Relaxed structures: Pm-3m MgAu(100) on C2/m Sc2Si2O7(110)

7 cells of MgAu(100) on 3 of Sc2Si2O7(110), with [011] along [001]; the film is strained by +1.9% and −1.3% in the plane and −0.2% along its normal. The learned potential PET-MAD placed the film on the substrate, for up to three pairs of terminations. DFT then relaxed up to 6 Å on each side of the interface, with the rest of the substrate held and the rest of the film rigid, and the same atoms of each slab alone.

The interface (28 Au, 28 Mg, 84 O, 24 Sc and 24 Si atoms), relaxed in r2SCAN+rVV10:
188
Lattice="4.681 0 0 -2.1496 15.9135 0 0 0 46.08" pbc="T T F"
O 4.284 2.594 6.826
O 3.568 7.899 6.826
O 2.851 13.203 6.826
O 2.627 0.288 7.062
O 1.91 5.593 7.062
O 1.194 10.897 7.062
Sc 1.027 3.838 7.498
Sc 0.31 9.142 7.498
Sc -0.406 14.447 7.498
Si 3.384 1.568 7.707
Si 2.668 6.873 7.707
Si 1.951 12.177 7.707
O 2.278 2.558 8.475
O 1.561 7.863 8.475
O 0.845 13.167 8.475
O 4.35 1.012 8.909
O 3.634 6.317 8.909
O 2.917 11.621 8.909
O 0.387 4.141 9.362
O -0.33 9.445 9.362
O -1.046 14.75 9.362
Si 0.214 0.021 10.053
Si -0.503 5.325 10.053
Si -1.219 10.63 10.053
Sc 1.796 2.886 10.492
Sc 1.079 8.191 10.492
Sc 0.363 13.495 10.492
O 2.916 4.656 10.835
O 2.199 9.961 10.835
O 1.483 15.265 10.835
O 1.131 0.978 11.004
O 0.415 6.282 11.004
O -0.302 11.587 11.004
O 3.193 2.13 11.985
O 0.66 3.803 11.985
O 2.477 7.435 11.985
O -0.057 9.108 11.985
O 1.76 12.739 11.985
O -0.773 14.412 11.985
Sc 2.531 0.199 12.416
Sc 1.815 5.504 12.416
Sc 1.098 10.808 12.416
Si 4.122 3.158 12.849
Si 3.406 8.462 12.849
Si 2.689 13.767 12.849
O 3.193 4.277 13.59
O 2.477 9.582 13.59
O 1.76 14.886 13.59
O 0.191 2.305 13.99
O -0.526 7.609 13.99
O -1.242 12.914 13.99
O 1.869 0.332 14.39
O 1.153 5.636 14.39
O 0.436 10.941 14.39
Si 0.941 1.451 15.131
Si 0.224 6.756 15.131
Si -0.492 12.061 15.131
Sc 2.531 4.41 15.564
Sc 1.815 9.714 15.564
Sc 1.098 15.019 15.564
O 4.403 0.806 15.994
O 1.869 2.479 15.995
O 3.687 6.11 15.994
O 1.153 7.783 15.995
O 2.97 11.415 15.994
O 0.436 13.088 15.995
O 2.093 -0.001 17.073
O 3.91 3.63 17.073
O 1.376 5.303 17.073
O 3.193 8.935 17.073
O 0.66 10.608 17.073
O 2.477 14.239 17.073
Sc 3.248 1.7 17.504
Sc 2.531 7.004 17.504
Sc 1.815 12.308 17.504
Si 0.158 4.657 17.937
Si -0.559 9.962 17.937
Si -1.275 15.267 17.937
O -0.055 0.473 18.678
O -0.771 5.777 18.678
O -1.488 11.082 18.678
O 0.907 3.804 19.078
O 0.191 9.109 19.078
O -0.526 14.414 19.078
O 2.586 1.832 19.478
O 1.869 7.136 19.478
O 1.153 12.441 19.478
Si 1.657 2.951 20.219
Si 0.941 8.256 20.219
Si 0.224 13.56 20.219
Sc 3.965 0.605 20.652
Sc 3.248 5.91 20.652
Sc 2.531 11.214 20.652
O 0.434 2.305 21.081
O 2.586 3.966 21.095
O -0.278 7.611 21.072
O 1.869 9.273 21.091
O -0.988 12.907 21.07
O 1.16 14.576 21.087
O -0.055 5.133 22.079
O -0.76 10.441 22.083
O -1.465 15.744 22.149
O 2.842 1.464 22.245
O 2.131 6.774 22.213
O 1.417 12.069 22.209
Sc 3.269 8.52 22.55
Sc 2.561 13.82 22.549
Sc 3.971 3.212 22.629
Si 0.869 6.112 22.995
Si 0.154 11.43 23.005
Si 1.58 0.844 23.07
O -0.023 7.284 23.703
O -0.739 12.589 23.718
O 0.652 2 23.751
O 1.439 5.144 24.144
O 0.739 10.466 24.162
O 0.053 15.869 24.285
O 2.002 14.072 24.516
O 2.743 8.817 24.562
O 3.378 3.518 24.67
Si 1.679 9.824 25.303
Si 1.015 15.101 25.33
Si 2.311 4.546 25.377
Sc -0.692 7.551 25.598
Sc -1.424 12.868 25.637
Sc 0.018 2.207 25.755
O 4.127 0.221 26.127
O 3.012 5.825 26.129
O 2.473 11.011 26.077
O 0.715 8.895 26.217
O 0.078 14.122 26.235
O 1.223 3.79 26.323
Mg -1.926 15.729 28.021
Mg 2.746 6.396 28.148
Mg 2.759 11.024 28.116
Mg 0.466 13.44 28.113
Mg 2.639 2.074 28.204
Mg 0.385 4.205 28.157
Mg 0.505 8.786 28.2
Au 2.803 13.395 29.354
Au 2.837 8.758 29.54
Au 0.31 1.954 29.627
Au 0.409 6.483 29.572
Au 0.415 11.107 29.584
Au 0.43 15.657 29.672
Au 2.713 4.28 29.775
Mg 0.448 8.811 31.249
Mg 2.766 11.106 31.205
Mg 0.445 13.346 31.231
Mg -1.897 15.573 31.238
Mg 2.663 1.977 31.318
Mg 0.363 4.238 31.302
Mg 2.747 6.579 31.289
Au 2.764 8.851 32.847
Au 0.431 11.076 32.84
Au 0.33 1.951 32.874
Au 2.693 4.279 32.886
Au 0.403 6.525 32.856
Au 2.786 13.345 32.858
Au 0.463 15.606 32.869
Mg 2.665 1.984 34.484
Mg 0.352 4.258 34.484
Mg 2.72 6.531 34.484
Mg 0.407 8.804 34.484
Mg 2.775 11.078 34.484
Mg 0.461 13.351 34.484
Mg -1.852 15.624 34.484
Au 0.325 1.984 36.085
Au 2.693 4.258 36.085
Au 0.38 6.531 36.085
Au 2.748 8.804 36.085
Au 0.434 11.078 36.085
Au 2.802 13.351 36.085
Au 0.489 15.624 36.085
Mg 2.661 1.981 37.79
Mg 0.348 4.255 37.79
Mg 2.716 6.528 37.79
Mg 0.402 8.801 37.79
Mg 2.77 11.075 37.79
Mg 0.457 13.348 37.79
Mg -1.856 15.621 37.79
Au 0.32 1.98 39.246
Au 2.687 4.253 39.246
Au 0.374 6.526 39.246
Au 2.742 8.8 39.246
Au 0.429 11.073 39.246
Au 2.797 13.346 39.246
Au 0.483 15.62 39.246

The strained slab of Pm-3m MgAu(100) alone (28 Au and 28 Mg atoms), relaxed in r2SCAN+rVV10:
56
Lattice="4.681 0 0 -2.1496 15.9135 0 0 0 25.6" pbc="T T F"
Mg 2.664 1.989 7.254
Mg 0.351 4.263 7.254
Mg 2.719 6.536 7.254
Mg 0.406 8.81 7.254
Mg 2.774 11.083 7.254
Mg 0.46 13.356 7.254
Mg -1.853 15.63 7.254
Au 0.325 1.989 8.72
Au 2.692 4.263 8.72
Au 0.379 6.536 8.72
Au 2.747 8.809 8.72
Au 0.434 11.083 8.72
Au 2.801 13.356 8.72
Au 0.488 15.63 8.72
Mg 2.666 1.989 10.389
Mg 0.352 4.263 10.389
Mg 2.72 6.536 10.389
Mg 0.407 8.81 10.389
Mg 2.775 11.083 10.389
Mg 0.461 13.356 10.389
Mg -1.852 15.63 10.389
Au 0.326 1.989 11.996
Au 2.693 4.263 11.996
Au 0.38 6.536 11.996
Au 2.748 8.809 11.996
Au 0.435 11.083 11.996
Au 2.803 13.356 11.996
Au 0.489 15.63 11.996
Mg 2.667 1.989 13.613
Mg 0.354 4.263 13.613
Mg 2.722 6.536 13.613
Mg 0.409 8.81 13.613
Mg 2.776 11.083 13.613
Mg 0.463 13.356 13.613
Mg -1.85 15.63 13.613
Au 0.327 1.989 15.214
Au 2.695 4.263 15.214
Au 0.382 6.536 15.214
Au 2.749 8.81 15.214
Au 0.436 11.083 15.214
Au 2.804 13.356 15.214
Au 0.491 15.63 15.214
Mg 2.663 1.986 16.919
Mg 0.35 4.26 16.919
Mg 2.717 6.533 16.919
Mg 0.404 8.806 16.919
Mg 2.772 11.08 16.919
Mg 0.459 13.353 16.919
Mg -1.855 15.626 16.919
Au 0.321 1.985 18.375
Au 2.689 4.258 18.375
Au 0.376 6.532 18.375
Au 2.744 8.805 18.375
Au 0.43 11.078 18.375
Au 2.798 13.352 18.375
Au 0.485 15.625 18.375

The interface (28 Au, 28 Mg, 84 O, 24 Sc and 24 Si atoms), relaxed in r2SCAN+rVV10:
188
Lattice="4.681 0 0 -2.1496 15.9135 0 0 0 46.08" pbc="T T F"
O 4.284 2.594 6.655
O 3.568 7.899 6.655
O 2.851 13.203 6.655
O 2.627 0.288 6.89
O 1.91 5.593 6.89
O 1.194 10.897 6.89
Sc 1.027 3.838 7.327
Sc 0.31 9.142 7.327
Sc -0.406 14.447 7.327
Si 3.384 1.568 7.536
Si 2.668 6.873 7.536
Si 1.951 12.177 7.536
O 2.278 2.558 8.303
O 1.561 7.863 8.303
O 0.845 13.167 8.303
O 4.35 1.012 8.737
O 3.634 6.317 8.737
O 2.917 11.621 8.737
O 0.387 4.141 9.191
O -0.33 9.445 9.191
O -1.046 14.75 9.191
Si 0.214 0.021 9.882
Si -0.503 5.325 9.882
Si -1.219 10.63 9.882
Sc 1.796 2.886 10.321
Sc 1.079 8.191 10.321
Sc 0.363 13.495 10.321
O 2.916 4.656 10.663
O 2.199 9.961 10.663
O 1.483 15.265 10.663
O 1.131 0.978 10.832
O 0.415 6.282 10.832
O -0.302 11.587 10.832
O 3.193 2.13 11.813
O 0.66 3.803 11.814
O 2.477 7.435 11.813
O -0.057 9.108 11.814
O 1.76 12.739 11.813
O -0.773 14.412 11.814
Sc 2.531 0.199 12.245
Sc 1.815 5.504 12.245
Sc 1.098 10.808 12.245
Si 4.122 3.158 12.678
Si 3.406 8.462 12.678
Si 2.689 13.767 12.678
O 3.193 4.277 13.419
O 2.477 9.582 13.419
O 1.76 14.886 13.419
O 0.191 2.305 13.819
O -0.526 7.609 13.819
O -1.242 12.914 13.819
O 1.869 0.332 14.219
O 1.153 5.636 14.219
O 0.436 10.941 14.219
Si 0.941 1.451 14.959
Si 0.224 6.756 14.959
Si -0.492 12.061 14.959
Sc 2.531 4.41 15.393
Sc 1.815 9.714 15.393
Sc 1.098 15.019 15.393
O 4.403 0.806 15.823
O 1.869 2.479 15.824
O 3.687 6.11 15.823
O 1.153 7.783 15.824
O 2.97 11.415 15.823
O 0.436 13.088 15.824
O 2.093 -0.001 16.902
O 3.91 3.63 16.901
O 1.376 5.303 16.902
O 3.193 8.935 16.901
O 0.66 10.608 16.902
O 2.477 14.239 16.901
Sc 3.248 1.7 17.333
Sc 2.531 7.004 17.333
Sc 1.815 12.308 17.333
Si 0.158 4.657 17.766
Si -0.559 9.962 17.766
Si -1.275 15.267 17.766
O -0.055 0.473 18.507
O -0.771 5.777 18.507
O -1.488 11.082 18.507
O 0.907 3.804 18.907
O 0.191 9.109 18.907
O -0.526 14.414 18.907
O 2.586 1.832 19.307
O 1.869 7.136 19.307
O 1.153 12.441 19.307
Si 1.657 2.951 20.047
Si 0.941 8.256 20.047
Si 0.224 13.56 20.047
Sc 3.965 0.605 20.481
Sc 3.248 5.91 20.481
Sc 2.531 11.214 20.481
O 0.445 2.308 20.913
O 2.593 3.961 20.921
O -0.272 7.611 20.914
O 1.877 9.267 20.92
O -0.989 12.915 20.91
O 1.159 14.57 20.921
O -0.05 5.146 21.884
O -0.761 10.444 21.883
O -1.479 15.751 21.87
O 2.866 1.458 22.067
O 2.144 6.767 22.064
O 1.433 12.065 22.068
Sc 4.006 3.218 22.402
Sc 3.289 8.52 22.412
Sc 2.576 13.822 22.403
Si 1.596 0.782 22.829
Si 0.874 6.101 22.837
Si 0.164 11.392 22.839
O 0.726 1.942 23.578
O 0.003 7.258 23.586
O -0.71 12.558 23.573
O 1.435 5.03 23.909
O 0.709 10.33 23.926
O -0.009 15.613 23.896
O 3.518 3.52 24.414
O 2.789 8.816 24.422
O 2.085 14.128 24.413
Si 2.41 4.534 25.105
Si 1.686 9.827 25.126
Si 0.968 15.13 25.101
Sc 0.055 2.271 25.467
Sc -0.663 7.589 25.499
Sc -1.382 12.876 25.473
O 3.828 0.511 25.734
O 3.151 5.803 25.756
O 2.433 11.106 25.754
O 1.5 3.572 26.044
O 0.784 8.875 26.081
O 0.079 14.163 26.052
Au -0.161 5.752 28.231
Au 2.366 7.96 28.19
Au -0.317 10.229 28.24
Au 4.492 1.227 28.287
Au 2.309 3.319 28.291
Au 2.24 12.597 28.281
Au -0.33 14.805 28.338
Mg 2.138 5.677 29.692
Mg -0.136 7.953 29.737
Mg 2.087 10.223 29.712
Mg -0.166 12.461 29.74
Mg 2.075 1.12 29.792
Mg -0.153 3.446 29.751
Mg 2.097 14.793 29.779
Au 2.123 3.404 31.392
Au -0.267 5.684 31.441
Au 2.151 7.932 31.405
Au -0.243 10.203 31.425
Au 2.17 12.463 31.445
Au -0.211 14.726 31.4
Au 4.384 1.127 31.47
Mg 2.039 1.117 33.009
Mg -0.249 3.405 33.002
Mg 2.085 5.668 33
Mg -0.21 7.944 33.007
Mg 2.121 10.2 33.004
Mg -0.175 12.478 33.011
Mg 2.168 14.751 33.005
Au 4.371 1.117 34.628
Au 2.058 3.39 34.628
Au -0.256 5.664 34.628
Au 2.112 7.937 34.628
Au -0.201 10.21 34.628
Au 2.167 12.484 34.628
Au -0.147 14.757 34.628
Mg 2.029 1.117 36.225
Mg -0.284 3.391 36.225
Mg 2.083 5.664 36.225
Mg -0.23 7.937 36.225
Mg 2.138 10.211 36.225
Mg -0.175 12.484 36.225
Mg 2.193 14.757 36.225
Au 4.367 1.116 37.916
Au 2.054 3.39 37.916
Au -0.259 5.663 37.916
Au 2.109 7.936 37.916
Au -0.205 10.21 37.916
Au 2.163 12.483 37.916
Au -0.15 14.756 37.916
Mg 2.025 1.117 39.385
Mg -0.288 3.39 39.385
Mg 2.079 5.663 39.385
Mg -0.234 7.937 39.385
Mg 2.134 10.21 39.385
Mg -0.18 12.483 39.385
Mg 2.188 14.757 39.385

The strained slab of Pm-3m MgAu(100) alone (28 Au and 28 Mg atoms), relaxed in r2SCAN+rVV10:
56
Lattice="4.681 0 0 -2.1496 15.9135 0 0 0 25.6" pbc="T T F"
Au 4.37 1.129 7.227
Au 2.197 3.406 7.225
Au -0.323 5.685 7.226
Au 2.073 7.954 7.228
Au -0.059 10.229 7.227
Au 2.164 12.498 7.222
Au -0.2 14.784 7.223
Mg 2.039 1.136 8.684
Mg -0.194 3.411 8.682
Mg 2.049 5.68 8.683
Mg -0.242 7.955 8.685
Mg 2.232 10.231 8.686
Mg -0.166 12.508 8.679
Mg 2.164 14.77 8.683
Au 4.388 1.135 10.388
Au 2.125 3.407 10.39
Au -0.286 5.688 10.396
Au 2.115 7.958 10.389
Au -0.139 10.23 10.392
Au 2.187 12.503 10.392
Au -0.165 14.781 10.391
Mg 2.048 1.137 11.986
Mg -0.243 3.409 11.986
Mg 2.083 5.684 11.985
Mg -0.216 7.959 11.988
Mg 2.178 10.232 11.988
Mg -0.153 12.505 11.984
Mg 2.196 14.777 11.986
Au 4.393 1.136 13.62
Au 2.079 3.409 13.62
Au -0.234 5.683 13.62
Au 2.134 7.956 13.62
Au -0.179 10.229 13.62
Au 2.188 12.503 13.62
Au -0.125 14.776 13.62
Mg 2.051 1.136 15.218
Mg -0.263 3.41 15.218
Mg 2.105 5.683 15.218
Mg -0.208 7.956 15.218
Mg 2.16 10.23 15.218
Mg -0.153 12.503 15.218
Mg 2.214 14.777 15.218
Au 4.389 1.135 16.909
Au 2.076 3.409 16.909
Au -0.237 5.682 16.909
Au 2.13 7.955 16.909
Au -0.183 10.229 16.909
Au 2.185 12.502 16.909
Au -0.128 14.776 16.909
Mg 2.046 1.136 18.378
Mg -0.267 3.409 18.378
Mg 2.101 5.683 18.378
Mg -0.212 7.956 18.378
Mg 2.156 10.229 18.378
Mg -0.158 12.503 18.378
Mg 2.21 14.776 18.378
